Relaxed point defects in ZrO2 (P21/c)

Each is one defect in a periodic cell, named by the atoms that it adds and removes. Nearby atoms may have rearranged, and its site needn't be the most stable one. Unless it was free, the lattice is the bulk crystal's, which may come from another functional.

One interstitial Cl atom (ClO96Zr48, charge -1), loosely relaxed in r2SCAN:
145
Lattice="-4.2926 10.4509 -5.2517 -4.2926 -10.4509 -5.2517 -6.8782 0 10.5326" pbc="T T T"
Zr -7.766 0.165 -8.897
O -8.89 -1.297 -7.732
O -6.906 -4.329 -7.07
O -6.879 0.874 -7.13
Zr -10.398 -0.207 -6.726
Zr -7.98 -2.736 -6.394
Zr -8.091 2.391 -6.369
O -6.364 3.481 -6.088
O -6.506 -1.481 -5.705
O -4.56 -9.223 -5.355
O -4.543 -3.907 -5.368
O -9.67 1.287 -5.365
O -4.532 1.251 -5.355
O -4.541 6.485 -5.378
O -9.224 -1.245 -5.113
O -7.301 -3.506 -4.456
O -7.321 1.702 -4.467
O -7.354 6.962 -4.424
Zr -5.604 -7.61 -4.147
Zr -10.768 -2.392 -4.136
Zr -5.615 -2.366 -4.063
Zr -5.614 2.821 -4.148
Zr -5.636 8.057 -4.142
Zr -8.513 -4.97 -3.73
Zr -3.385 -4.983 -3.732
Zr -8.521 0.209 -3.712
Zr -3.384 0.231 -3.721
Zr -8.534 5.436 -3.71
Zr -3.391 5.437 -3.743
O -11.939 -0.833 -3.458
O -6.795 -6.099 -3.428
O -6.796 4.35 -3.438
O -6.849 -0.924 -3.274
O -10.088 1.335 -2.755
O -4.926 6.594 -2.767
O -4.984 -9.102 -2.716
O -10.109 -3.882 -2.732
O -4.947 -3.887 -2.705
O -4.957 1.348 -2.726
O -4.463 -6.563 -2.511
O -9.618 -1.345 -2.5
O -4.467 -1.333 -2.475
O -9.621 3.887 -2.502
O -4.47 3.887 -2.504
O -7.762 -4.327 -1.805
O -2.63 -4.346 -1.801
O -12.936 0.911 -1.811
O -7.748 0.92 -1.805
O -2.628 0.876 -1.804
O -7.766 6.112 -1.803
Zr -6.053 -5.443 -1.513
Zr -11.191 -0.22 -1.529
Zr -6.057 -0.217 -1.469
Zr -6.01 5.05 -1.511
Zr -8.989 -2.821 -1.063
Zr -3.814 -2.835 -1.077
Zr -8.917 2.425 -1.096
Zr -3.803 2.404 -1.092
Zr -8.977 7.615 -1.081
O -12.272 -1.972 -0.999
O -7.237 -6.957 -0.799
O -7.244 -1.733 -0.751
O -2.082 -1.74 -0.808
O -7.198 3.538 -0.786
O -2.077 3.487 -0.815
O -7.263 8.714 -0.794
O -10.387 1.326 -0.157
O -10.53 -3.993 -0.082
O -5.387 -3.961 -0.088
O -5.37 1.291 -0.089
O -10.553 6.502 -0.099
O -5.33 6.554 -0.143
O -10.063 -6.509 0.148
O -4.89 -6.501 0.118
O -9.999 -1.304 0.129
O -4.91 -1.265 0.145
O -10.079 3.969 0.134
O -4.876 3.991 0.126
Cl -12.345 -0.03 0.736
O -8.208 -8.702 0.825
O -8.203 -3.507 0.85
O -8.151 1.744 0.844
O -3.052 1.756 0.835
O -8.216 6.965 0.836
O -13.651 2.086 0.982
Zr -6.474 -7.625 1.112
Zr -11.713 -2.434 1.13
Zr -6.49 -2.395 1.134
Zr -11.698 2.85 1.144
Zr -6.456 2.855 1.123
Zr -9.397 -5.014 1.548
Zr -9.387 0.241 1.523
Zr -4.248 0.233 1.54
Zr -9.404 5.428 1.529
O -7.66 -6.104 1.834
O -7.671 -0.87 1.838
O -2.547 -0.867 1.814
O -7.655 4.36 1.814
O -12.769 4.464 1.801
O -13.228 -1.618 2.427
O -10.962 -3.878 2.536
O -5.817 -3.891 2.538
O -5.825 1.355 2.542
O -10.97 6.592 2.524
O -10.931 1.404 2.559
O -10.495 -6.564 2.776
O -10.542 -1.319 2.759
O -5.345 -1.344 2.764
O -10.51 3.895 2.761
O -5.331 3.896 2.764
O -10.486 9.122 2.766
O -8.689 6.003 3.439
O -8.653 -4.369 3.486
O -8.643 0.866 3.469
O -3.517 0.885 3.462
Zr -6.915 -0.209 3.749
Zr -6.924 5.002 3.746
Zr -6.914 -5.452 3.752
Zr -12.07 -5.425 3.757
Zr -12.1 -0.309 3.787
Zr -12.062 5.023 3.757
Zr -9.807 7.586 4.125
Zr -9.855 -8.033 4.207
Zr -9.83 -2.824 4.171
Zr -9.842 2.387 4.168
Zr -4.69 2.412 4.174
O -8.086 -7.003 4.448
O -8.1 -1.739 4.45
O -8.087 3.464 4.456
O -6.25 1.268 5.171
O -10.97 -6.421 5.371
O -10.924 -1.281 5.406
O -5.775 -1.263 5.39
O -10.924 3.944 5.397
O -10.902 9.144 5.414
O -9.037 6.831 5.973
O -9.093 -3.454 6.096
O -9.081 1.738 6.097
Zr -7.345 -2.381 6.374
Zr -7.353 2.829 6.388
Zr -5.106 0.237 6.801
O -8.531 -0.868 7.088
O -8.539 4.336 7.105
O -6.699 1.347 7.799
Zr -7.771 -0.225 9.013

One interstitial Cl atom (ClO96Zr48, charge +1), relaxed in r2SCAN:
145
Lattice="-4.2926 10.4509 -5.2517 -4.2926 -10.4509 -5.2517 -6.8782 0 10.5326" pbc="T T T"
Zr -7.815 0.081 -8.818
O -8.868 -1.34 -7.688
O -6.889 -4.297 -7.078
O -6.897 0.911 -7.117
Zr -10.422 -0.199 -6.725
Zr -8.113 2.397 -6.352
Zr -8.08 -2.821 -6.314
O -6.396 3.496 -6.033
O -6.475 -1.606 -5.849
O -4.524 -3.957 -5.363
O -9.66 1.274 -5.378
O -4.524 1.263 -5.366
O -4.571 6.453 -5.36
O -4.469 -9.206 -5.346
O -9.235 -1.263 -5.101
O -7.307 1.699 -4.465
O -7.328 -3.524 -4.434
O -7.383 6.925 -4.448
Zr -5.621 -7.626 -4.155
Zr -10.78 -2.391 -4.129
Zr -5.613 -2.394 -4.103
Zr -5.61 2.832 -4.136
Zr -5.697 8.021 -4.118
Zr -8.471 0.206 -3.753
Zr -8.537 -4.999 -3.71
Zr -3.378 -5.019 -3.729
Zr -3.381 0.22 -3.72
Zr -8.561 5.422 -3.712
Zr -3.386 5.438 -3.727
O -6.816 -6.118 -3.428
O -11.994 -0.901 -3.371
O -6.825 4.328 -3.413
O -6.819 -0.922 -3.337
O -10.027 1.343 -2.792
O -4.989 -9.123 -2.726
O -10.118 -3.86 -2.718
O -4.95 -3.903 -2.729
O -4.95 1.342 -2.731
O -4.944 6.572 -2.732
O -4.481 -6.586 -2.513
O -9.613 -1.323 -2.5
O -4.47 -1.347 -2.496
O -9.656 3.884 -2.499
O -4.477 3.89 -2.502
O -12.728 1.273 -2.14
O -2.628 -4.36 -1.821
O -7.783 -4.324 -1.803
O -7.751 0.905 -1.809
O -2.617 0.89 -1.814
O -7.777 6.126 -1.814
Zr -11.082 -0.08 -1.659
Zr -6.063 -5.444 -1.521
Zr -6.049 -0.221 -1.489
Zr -6.039 5.036 -1.517
Zr -3.829 -2.851 -1.102
Zr -8.98 -2.817 -1.074
Zr -8.903 2.436 -1.111
Zr -3.818 2.4 -1.097
Zr -8.99 7.624 -1.093
O -7.268 -6.926 -0.802
O -7.271 -1.707 -0.761
O -2.115 -1.748 -0.809
O -7.218 3.533 -0.779
O -2.082 3.499 -0.804
O -7.289 8.75 -0.769
O -12.487 -1.671 -0.746
O -10.465 1.364 -0.159
O -5.414 -3.965 -0.104
O -10.564 -3.936 -0.09
O -5.386 1.285 -0.1
O -10.554 6.517 -0.094
O -5.379 6.522 -0.103
Cl -12.882 0.009 0.036
O -10.076 -6.488 0.132
O -4.925 -6.511 0.123
O -4.921 -1.278 0.124
O -10.13 -1.238 0.119
O -10.027 4.005 0.129
O -4.895 3.974 0.125
O -8.134 -8.823 0.631
O -8.224 -3.492 0.826
O -13.279 1.676 0.799
O -3.041 1.721 0.792
O -8.191 1.752 0.832
O -8.205 6.963 0.805
Zr -6.517 -7.623 1.082
Zr -6.49 -2.392 1.121
Zr -11.536 2.898 1.122
Zr -6.478 2.858 1.125
Zr -11.652 -2.437 1.197
Zr -9.399 -5.005 1.532
Zr -9.392 0.231 1.513
Zr -4.258 0.227 1.514
Zr -9.383 5.486 1.541
O -7.708 -6.143 1.846
O -7.692 -0.884 1.841
O -2.552 -0.892 1.828
O -7.679 4.368 1.843
O -12.849 4.278 1.871
O -13.052 -1.279 2.201
O -10.973 -3.89 2.541
O -5.831 -3.885 2.524
O -10.993 1.327 2.489
O -5.839 1.355 2.519
O -10.999 6.569 2.54
O -10.505 -6.554 2.76
O -10.52 -1.335 2.761
O -5.359 -1.337 2.753
O -10.479 3.89 2.762
O -5.356 3.91 2.751
O -10.486 9.132 2.813
O -8.639 -4.327 3.436
O -8.657 0.88 3.448
O -3.499 0.916 3.374
O -8.628 6.179 3.431
Zr -6.921 -5.431 3.747
Zr -6.927 -0.213 3.743
Zr -6.93 5.026 3.75
Zr -12.079 -5.44 3.77
Zr -12.082 -0.267 3.795
Zr -12.096 4.972 3.761
Zr -9.829 -8.007 4.105
Zr -4.696 2.403 4.127
Zr -9.82 -2.836 4.186
Zr -9.839 2.379 4.17
Zr -9.938 7.562 4.18
O -8.13 -6.873 4.536
O -8.118 -1.718 4.477
O -8.127 3.515 4.468
O -6.262 1.291 5.151
O -10.912 -6.509 5.391
O -10.926 -1.286 5.405
O -5.785 -1.256 5.389
O -10.926 3.94 5.397
O -11.013 9.094 5.462
O -9.055 6.876 6.016
O -9.06 -3.509 6.086
O -9.07 1.726 6.079
Zr -7.348 -2.373 6.384
Zr -7.367 2.842 6.367
Zr -5.106 0.273 6.761
O -8.531 -0.875 7.109
O -8.548 4.332 7.119
O -6.669 1.343 7.794
Zr -7.794 -0.226 9.043

One interstitial Cl atom (ClO96Zr48, charge +3), relaxed in r2SCAN:
145
Lattice="-4.2926 10.4509 -5.2517 -4.2926 -10.4509 -5.2517 -6.8782 0 10.5326" pbc="T T T"
Zr -7.683 0.212 -8.976
O -8.765 -1.329 -7.761
O -6.922 -4.342 -7.055
O -6.929 0.881 -7.067
Zr -10.339 -0.198 -6.77
Zr -8.129 -2.825 -6.348
Zr -8.109 2.402 -6.339
O -6.379 -1.739 -6.068
O -6.363 3.501 -6.143
O -4.558 -9.213 -5.356
O -4.528 1.264 -5.373
O -4.532 6.494 -5.379
O -4.527 -3.953 -5.325
O -9.688 1.279 -5.349
O -9.188 -1.256 -5.125
O -7.38 -3.477 -4.419
O -7.353 1.76 -4.44
O -7.332 6.975 -4.449
Zr -5.604 2.824 -4.165
Zr -5.702 -7.649 -4.131
Zr -10.758 -2.382 -4.12
Zr -5.683 -2.365 -4.148
Zr -5.61 8.074 -4.139
Zr -8.465 5.44 -3.777
Zr -8.564 -5.006 -3.714
Zr -8.548 0.229 -3.72
Zr -3.387 0.217 -3.722
Zr -3.385 5.444 -3.724
Zr -3.681 -5.033 -3.615
O -6.76 4.368 -3.474
O -6.818 -6.077 -3.423
O -11.963 -0.855 -3.412
O -6.815 -0.848 -3.44
O -4.958 -9.091 -2.728
O -10.132 -3.876 -2.714
O -5.068 -3.848 -2.696
O -10.119 1.349 -2.712
O -4.966 1.341 -2.746
O -4.953 6.578 -2.737
O -4.533 -6.552 -2.476
O -9.635 -1.339 -2.487
O -4.482 -1.347 -2.52
O -9.534 3.854 -2.538
O -4.469 3.878 -2.517
O -2.68 -4.367 -1.854
O -7.839 -4.366 -1.761
O -12.931 0.941 -1.781
O -7.786 0.853 -1.794
O -2.64 0.854 -1.818
O -7.783 6.079 -1.81
Zr -6.134 -5.44 -1.456
Zr -11.215 -0.218 -1.512
Zr -6.053 -0.226 -1.514
Zr -6.037 5.008 -1.518
Zr -8.996 -2.824 -1.068
Zr -3.827 -2.81 -1.086
Zr -8.918 2.37 -1.087
Zr -3.842 2.383 -1.112
Zr -8.898 7.652 -1.1
O -7.27 -6.972 -0.784
O -7.248 -1.756 -0.794
O -2.085 -1.753 -0.816
O -12.393 -1.74 -0.796
O -7.223 3.48 -0.813
O -2.113 3.466 -0.826
O -7.206 8.727 -0.792
O -10.556 -3.967 -0.077
O -5.387 -3.956 -0.099
O -10.558 1.283 -0.087
O -5.414 1.258 -0.107
O -10.455 6.538 -0.135
O -5.4 6.496 -0.104
O -10.069 -6.493 0.148
O -4.92 -6.495 0.116
O -10.073 -1.263 0.14
O -4.911 -1.278 0.116
O -10.084 3.953 0.09
O -4.909 3.955 0.124
O -8.221 -8.701 0.833
O -13.372 -3.485 0.839
O -8.224 1.74 0.835
O -3.103 1.727 0.813
O -13.363 1.757 0.831
O -8.194 6.983 0.846
O -8.233 -3.502 0.901
Zr -6.48 -7.64 1.105
Zr -11.648 -2.399 1.122
Zr -6.489 -2.4 1.103
Zr -11.564 2.695 1.138
Zr -6.473 2.826 1.117
Zr -9.419 -5.054 1.531
Zr -9.368 0.197 1.547
Zr -4.262 0.2 1.538
Zr -9.37 5.454 1.527
O -12.887 4.373 1.703
O -12.825 -0.865 1.831
O -7.666 -0.881 1.834
O -2.516 -0.872 1.818
O -7.681 4.341 1.823
O -7.629 -6.09 1.873
O -5.772 -3.894 2.493
O -10.963 1.318 2.542
O -5.835 1.33 2.53
O -10.99 6.566 2.501
O -10.911 -3.871 2.57
O -5.347 -1.358 2.748
O -10.574 3.866 2.73
O -10.491 -6.57 2.799
O -10.51 -1.326 2.76
O -5.356 3.875 2.757
O -10.478 9.114 2.755
O -8.651 0.864 3.47
O -3.499 0.875 3.452
O -8.671 6.081 3.456
Zr -6.632 -5.402 3.627
O -8.589 -4.369 3.571
Zr -6.914 -0.213 3.746
Zr -6.923 5.008 3.744
Zr -12.11 -5.454 3.772
Zr -12.105 -0.204 3.755
Zr -12.057 5.06 3.773
Zr -9.95 -8.114 4.177
Zr -9.904 -2.712 4.166
Zr -9.828 2.397 4.18
Zr -4.698 2.379 4.16
Zr -9.82 7.625 4.174
O -8.178 -6.862 4.47
O -8.113 -1.756 4.468
O -8.108 3.487 4.461
O -6.264 1.276 5.166
Cl -8.591 -5.245 5.281
O -11.024 -6.536 5.434
O -10.922 -1.283 5.387
O -5.751 -1.239 5.377
O -10.923 3.969 5.378
O -10.923 9.176 5.388
O -9.023 -3.574 6.094
O -9.088 1.742 6.097
Zr -7.25 -2.342 6.374
Zr -7.366 2.828 6.378
Zr -5.093 0.248 6.801
O -8.547 -0.932 7.08
O -8.518 4.369 7.096
O -6.711 1.335 7.797
Zr -7.803 -0.249 9.002

One interstitial Cl atom (ClO96Zr48, charge +2, atomic moments summing to 0.9 μB), loosely relaxed in r2SCAN:
145
Lattice="-4.2926 10.4509 -5.2517 -4.2926 -10.4509 -5.2517 -6.8782 0 10.5326" pbc="T T T"
Zr -7.883 0.124 -8.837
O -8.849 -1.341 -7.704
O -6.907 -4.322 -7.072
O -6.932 0.893 -7.103
Zr -10.421 -0.211 -6.72
Zr -8.103 -2.831 -6.32
Zr -8.116 2.407 -6.344
O -6.382 3.482 -6.051
O -6.412 -1.686 -5.996
O -4.524 -3.961 -5.369
O -9.671 1.268 -5.365
O -4.526 1.268 -5.368
O -4.566 6.459 -5.354
O -4.485 -9.198 -5.33
O -9.221 -1.27 -5.12
O -7.325 1.731 -4.452
O -7.347 -3.492 -4.427
O -7.391 6.943 -4.441
Zr -5.646 -7.614 -4.148
Zr -10.777 -2.408 -4.14
Zr -5.607 -2.403 -4.133
Zr -5.61 2.839 -4.136
Zr -5.7 8.023 -4.121
Zr -8.472 0.21 -3.764
Zr -8.545 -5.002 -3.715
Zr -3.38 -5.017 -3.724
Zr -3.382 0.214 -3.72
Zr -8.556 5.426 -3.714
Zr -3.388 5.435 -3.725
O -6.812 -6.096 -3.437
O -11.962 -0.895 -3.38
O -6.78 -0.88 -3.422
O -6.814 4.345 -3.427
O -10.045 1.339 -2.78
O -5.024 -9.104 -2.71
O -10.119 -3.87 -2.715
O -4.959 -3.898 -2.737
O -4.949 1.344 -2.733
O -4.952 6.573 -2.727
O -4.48 -6.581 -2.516
O -4.468 -1.353 -2.506
O -9.577 -1.347 -2.522
O -9.648 3.875 -2.505
O -4.473 3.889 -2.503
O -12.76 1.141 -2.006
O -7.788 -4.356 -1.795
O -2.634 -4.37 -1.817
O -7.766 0.871 -1.809
O -2.623 0.882 -1.805
O -7.786 6.105 -1.805
Zr -11.012 -0.125 -1.647
Zr -6.056 -5.45 -1.517
Zr -6.042 -0.222 -1.508
Zr -6.044 5.023 -1.518
Zr -8.954 -2.838 -1.084
Zr -3.834 -2.848 -1.106
Zr -8.9 2.426 -1.111
Zr -3.825 2.397 -1.094
Zr -8.99 7.611 -1.096
O -7.254 -6.959 -0.805
O -2.112 -1.755 -0.817
O -7.245 -1.734 -0.798
O -12.492 -1.646 -0.763
O -7.21 3.507 -0.791
O -2.08 3.486 -0.81
O -7.276 8.719 -0.78
O -5.414 -3.966 -0.108
O -10.563 -3.941 -0.091
O -10.459 1.339 -0.149
O -5.392 1.273 -0.104
O -10.556 6.505 -0.092
O -5.392 6.503 -0.1
Cl -12.885 -0.002 0.027
O -10.076 -6.491 0.137
O -4.916 -6.504 0.119
O -10.116 -1.254 0.098
O -4.915 -1.275 0.123
O -10.034 3.99 0.122
O -4.894 3.965 0.127
O -8.188 -8.767 0.762
O -8.226 -3.487 0.829
O -13.279 1.645 0.813
O -3.063 1.734 0.818
O -8.195 1.753 0.836
O -8.217 6.967 0.819
Zr -6.497 -7.621 1.088
Zr -6.482 -2.398 1.114
Zr -6.474 2.846 1.125
Zr -11.532 2.889 1.123
Zr -11.605 -2.477 1.166
Zr -9.385 -5.014 1.536
Zr -9.383 0.226 1.517
Zr -4.266 0.221 1.527
Zr -9.385 5.474 1.541
O -7.693 -6.131 1.841
O -7.684 -0.883 1.824
O -2.541 -0.872 1.828
O -7.673 4.368 1.837
O -12.842 4.284 1.855
O -13.013 -1.144 2.055
O -10.97 -3.897 2.539
O -5.835 -3.891 2.523
O -10.997 1.325 2.495
O -5.839 1.352 2.526
O -11.002 6.564 2.541
O -10.534 -1.346 2.745
O -10.507 -6.556 2.761
O -5.358 -1.346 2.753
O -10.476 3.886 2.76
O -5.348 3.897 2.757
O -10.482 9.124 2.806
O -8.666 0.867 3.448
O -3.527 0.88 3.441
O -8.636 6.166 3.445
O -8.647 -4.345 3.451
Zr -6.919 -5.437 3.745
Zr -6.926 -0.215 3.739
Zr -6.927 5.016 3.744
Zr -12.092 -5.439 3.764
Zr -12.062 -0.22 3.788
Zr -12.093 4.975 3.759
Zr -9.872 -7.976 4.134
Zr -9.823 -2.831 4.181
Zr -9.83 2.387 4.172
Zr -4.7 2.402 4.152
Zr -9.946 7.56 4.177
O -8.129 -6.915 4.517
O -8.111 -1.73 4.466
O -8.112 3.497 4.461
O -6.265 1.271 5.161
O -10.914 -6.511 5.392
O -10.92 -1.272 5.391
O -5.781 -1.269 5.388
O -10.922 3.944 5.392
O -11.02 9.11 5.449
O -9.055 6.912 6.035
O -9.074 -3.499 6.091
O -9.075 1.729 6.086
Zr -7.356 -2.388 6.38
Zr -7.363 2.829 6.372
Zr -5.123 0.22 6.765
O -8.521 -0.869 7.104
O -8.538 4.343 7.102
O -6.652 1.344 7.807
Zr -7.803 -0.228 9.035

In in place of one Zr atom (InO48Zr23, charge -1), loosely relaxed in r2SCAN:
72
Lattice="6.0163 -5.2254 -5.2712 6.0163 5.2254 -5.2712 3.4307 0 10.5131" pbc="T T T"
O 8.512 0.853 -7.072
Zr 10.273 -0.214 -6.815
Zr 7.352 -2.845 -6.367
Zr 7.341 2.407 -6.372
O 9.096 -1.749 -6.119
O 10.931 1.255 -5.385
O 6.26 -1.258 -5.16
O 11.414 -1.272 -5.162
O 6.234 3.942 -5.194
O 8.085 -3.424 -4.47
O 8.085 1.76 -4.447
Zr 9.807 -2.405 -4.187
Zr 9.838 2.837 -4.171
Zr 12.065 0.216 -3.753
Zr 6.916 0.22 -3.75
O 8.667 -0.841 -3.474
O 5.336 1.328 -2.763
O 10.489 1.349 -2.757
O 5.302 -3.872 -2.727
O 5.845 -1.35 -2.532
O 10.975 -1.341 -2.532
O 5.798 3.839 -2.516
O 2.519 0.853 -1.82
O 7.661 0.864 -1.817
O 12.809 0.855 -1.826
O 7.69 -4.352 -1.748
Zr 14.564 -0.211 -1.552
Zr 4.255 -0.231 -1.543
Zr 9.401 -0.217 -1.544
Zr 6.49 -2.849 -1.119
Zr 6.478 2.391 -1.114
O 3.078 -1.76 -0.84
O 8.229 -1.742 -0.834
O 8.227 3.463 -0.838
O 4.91 1.259 -0.128
O 10.059 1.267 -0.129
O 5.401 -1.268 0.101
O 10.554 -1.264 0.097
O 7.22 -3.455 0.839
O 7.23 1.749 0.82
O 12.38 1.756 0.809
Zr 8.973 -2.394 1.087
Zr 8.969 2.833 1.084
In 0.918 0.175 1.54
Zr 6.051 0.214 1.518
Zr 11.21 0.222 1.513
O 2.724 -0.871 1.814
O 7.801 -0.855 1.789
O 12.941 -0.86 1.77
O 7.793 4.367 1.784
O 9.643 -3.889 2.48
O 4.489 1.35 2.507
O 9.627 1.352 2.5
O 5.012 -1.349 2.747
O 10.115 -1.348 2.725
O 10.124 3.881 2.711
O 6.807 0.866 3.444
Zr 3.39 -0.223 3.726
Zr 8.542 -0.222 3.719
Zr 5.624 2.397 4.142
Zr 5.632 -2.833 4.151
O 7.363 -1.746 4.423
O 7.35 3.481 4.413
O 9.156 -3.925 5.075
O 4.056 1.271 5.138
O 9.197 1.265 5.127
O 4.532 -1.267 5.364
O 6.38 1.746 6.067
Zr 8.114 2.842 6.341
Zr 8.136 -2.419 6.35
Zr 5.206 0.215 6.772
O 6.943 -0.875 7.046

In in place of one Zr atom (InO48Zr23, charge +1), loosely relaxed in r2SCAN:
72
Lattice="6.0163 -5.2254 -5.2712 6.0163 5.2254 -5.2712 3.4307 0 10.5131" pbc="T T T"
O 8.502 0.821 -7.072
Zr 10.213 -0.26 -6.765
Zr 7.332 2.387 -6.393
O 9.007 -1.86 -5.942
O 10.907 1.272 -5.393
O 6.301 -1.303 -5.168
O 6.19 3.875 -5.229
O 11.391 -1.263 -5.149
O 8.074 1.764 -4.475
Zr 9.801 2.828 -4.184
Zr 9.904 -2.359 -4.077
Zr 6.921 0.225 -3.761
Zr 12.085 0.238 -3.783
O 8.013 -3.407 -3.502
O 8.701 -0.794 -3.476
O 5.325 1.318 -2.753
O 10.535 1.363 -2.775
O 5.345 -3.925 -2.693
O 5.811 -1.32 -2.551
O 10.988 -1.33 -2.527
O 5.769 3.839 -2.498
O 7.989 -3.949 -2.093
O 7.697 0.953 -1.877
O 12.91 0.964 -1.939
O 2.47 0.869 -1.764
Zr 9.393 -0.181 -1.551
Zr 14.561 -0.234 -1.58
Zr 4.212 -0.204 -1.54
Zr 6.404 -2.774 -1.145
Zr 6.474 2.386 -1.121
O 3.054 -1.755 -0.837
O 8.137 -1.615 -0.81
O 8.156 3.621 -0.814
O 10.096 1.29 -0.154
O 4.887 1.278 -0.106
O 5.384 -1.282 0.083
O 10.521 -1.275 0.082
O 7.333 -3.654 0.557
O 7.281 1.693 0.746
O 12.47 1.658 0.759
Zr 8.949 -2.401 1.003
Zr 8.972 2.839 1.065
In 0.803 0.031 1.479
Zr 6.085 0.211 1.493
Zr 11.219 0.214 1.488
O 7.732 -0.976 1.835
O 2.672 -0.859 1.826
O 7.745 4.283 1.843
O 12.879 -0.964 1.877
O 9.623 -3.886 2.424
O 4.569 1.347 2.502
O 9.642 1.335 2.466
O 4.997 -1.337 2.742
O 10.087 -1.346 2.676
O 10.107 3.881 2.696
O 6.864 0.908 3.397
Zr 3.478 -0.257 3.691
Zr 8.529 -0.222 3.714
Zr 10.695 -2.777 4.001
Zr 5.667 -2.839 4.142
Zr 5.645 2.392 4.146
O 7.372 -1.721 4.483
O 7.286 3.565 4.483
O 9.334 -3.939 5.094
O 9.191 1.235 5.122
O 4.076 1.252 5.097
O 4.546 -1.286 5.351
O 6.386 1.697 6.052
Zr 8.148 -2.413 6.362
Zr 8.083 2.801 6.351
Zr 5.19 0.192 6.764
O 6.908 -0.911 7.077

In in place of one Zr atom (InO48Zr23, charge +3), loosely relaxed in r2SCAN:
72
Lattice="6.0163 -5.2254 -5.2712 6.0163 5.2254 -5.2712 3.4307 0 10.5131" pbc="T T T"
O 8.475 0.836 -7.012
Zr 10.197 -0.252 -6.766
Zr 7.3 2.423 -6.354
O 9.005 -1.815 -5.957
O 10.891 1.28 -5.348
O 6.272 -1.296 -5.166
O 11.414 -1.253 -5.156
O 6.206 3.926 -5.163
O 8.076 1.852 -4.359
Zr 9.904 2.741 -4.244
Zr 9.979 -2.373 -4.13
In 6.657 -5.091 -3.669
Zr 6.929 0.194 -3.747
Zr 12.102 0.22 -3.734
O 8.631 -0.983 -3.447
O 5.354 1.295 -2.755
O 10.513 1.327 -2.758
O 5.192 -3.866 -2.669
O 5.835 -1.343 -2.551
O 11.018 -1.318 -2.528
O 5.742 3.815 -2.486
O 7.672 -4.327 -1.893
O 7.692 0.847 -1.83
O 2.534 0.916 -1.813
O 12.866 0.929 -1.838
Zr 4.274 -0.192 -1.529
Zr 9.421 -0.221 -1.539
Zr 14.568 -0.211 -1.54
Zr 6.462 -2.818 -1.135
Zr 6.518 2.375 -1.134
O 8.232 3.524 -0.951
O 3.062 -1.749 -0.83
O 8.21 -1.745 -0.84
O 4.97 1.278 -0.116
O 10.06 1.284 -0.138
O 5.419 -1.281 0.076
O 10.534 -1.262 0.1
O 7.246 -3.51 0.762
O 7.266 1.744 0.8
O 12.393 1.719 0.784
O 2.513 1.133 0.878
Zr 8.952 -2.393 1.071
Zr 8.987 2.827 1.078
O 2.867 -0.195 1.321
Zr 6.052 0.216 1.509
Zr 11.195 0.225 1.508
O 7.74 -0.906 1.816
O 7.797 4.342 1.81
O 12.884 -0.924 1.854
O 9.625 -3.887 2.484
O 9.625 1.354 2.496
O 4.539 1.391 2.562
O 4.787 -1.338 2.683
O 10.085 -1.349 2.709
O 10.118 3.888 2.733
O 6.824 0.889 3.434
Zr 8.533 -0.201 3.728
Zr 3.409 -0.108 3.767
Zr 10.696 -2.794 4.047
Zr 5.587 -2.813 4.141
Zr 5.64 2.421 4.169
O 7.313 -1.696 4.453
O 7.332 3.519 4.462
O 9.282 -3.908 5.139
O 9.21 1.249 5.148
O 4.043 1.279 5.155
O 4.528 -1.251 5.356
O 6.384 1.697 6.069
Zr 8.1 -2.395 6.361
Zr 8.097 2.791 6.37
Zr 5.176 0.193 6.792
O 6.9 -0.904 7.101

In in place of one Zr atom (InO48Zr23, charge +2, atomic moments summing to 0.9 μB), loosely relaxed in r2SCAN:
72
Lattice="6.0163 -5.2254 -5.2712 6.0163 5.2254 -5.2712 3.4307 0 10.5131" pbc="T T T"
O 8.453 0.82 -6.986
Zr 10.173 -0.258 -6.76
Zr 7.312 2.422 -6.346
O 9.024 -1.832 -5.962
O 10.902 1.268 -5.351
O 6.275 -1.29 -5.162
O 11.431 -1.249 -5.152
O 6.199 3.933 -5.155
O 8.066 1.883 -4.326
Zr 9.921 2.719 -4.254
Zr 10.005 -2.349 -4.141
In 6.596 -5.088 -3.658
Zr 6.936 0.193 -3.743
Zr 12.13 0.225 -3.725
O 8.655 -0.961 -3.462
O 5.356 1.294 -2.757
O 10.525 1.327 -2.757
O 5.169 -3.851 -2.665
O 5.847 -1.349 -2.548
O 11.035 -1.32 -2.526
O 5.731 3.803 -2.473
O 7.667 -4.363 -1.931
O 7.677 0.811 -1.815
O 2.516 0.892 -1.784
O 12.86 0.914 -1.832
Zr 4.269 -0.203 -1.528
Zr 9.419 -0.233 -1.538
Zr 14.566 -0.212 -1.538
Zr 6.493 -2.828 -1.145
Zr 6.537 2.365 -1.135
O 8.247 -1.782 -0.857
O 8.248 3.507 -0.945
O 3.074 -1.762 -0.81
O 4.97 1.28 -0.121
O 10.057 1.278 -0.141
O 5.433 -1.28 0.079
O 10.542 -1.257 0.105
O 7.247 -3.501 0.754
O 2.492 1.138 0.814
O 12.375 1.738 0.796
O 7.25 1.766 0.808
Zr 8.95 -2.383 1.071
Zr 8.986 2.824 1.081
O 2.821 -0.138 1.198
Zr 6.057 0.222 1.509
Zr 11.196 0.232 1.515
O 7.749 -0.886 1.804
O 7.825 4.362 1.8
O 12.891 -0.907 1.857
O 9.625 -3.878 2.488
O 9.619 1.356 2.496
O 4.51 1.392 2.553
O 4.745 -1.327 2.674
O 10.083 -1.347 2.712
O 10.125 3.884 2.748
O 6.793 0.858 3.442
Zr 8.519 -0.205 3.729
Zr 3.402 -0.111 3.799
Zr 10.703 -2.792 4.047
Zr 5.597 -2.819 4.152
Zr 5.647 2.411 4.171
O 7.326 -1.719 4.445
O 7.352 3.491 4.446
O 9.276 -3.9 5.14
O 9.212 1.253 5.147
O 4.041 1.272 5.166
O 4.536 -1.251 5.373
O 6.359 1.728 6.079
Zr 8.088 -2.379 6.36
Zr 8.08 2.786 6.37
Zr 5.192 0.199 6.809
O 6.925 -0.867 7.095
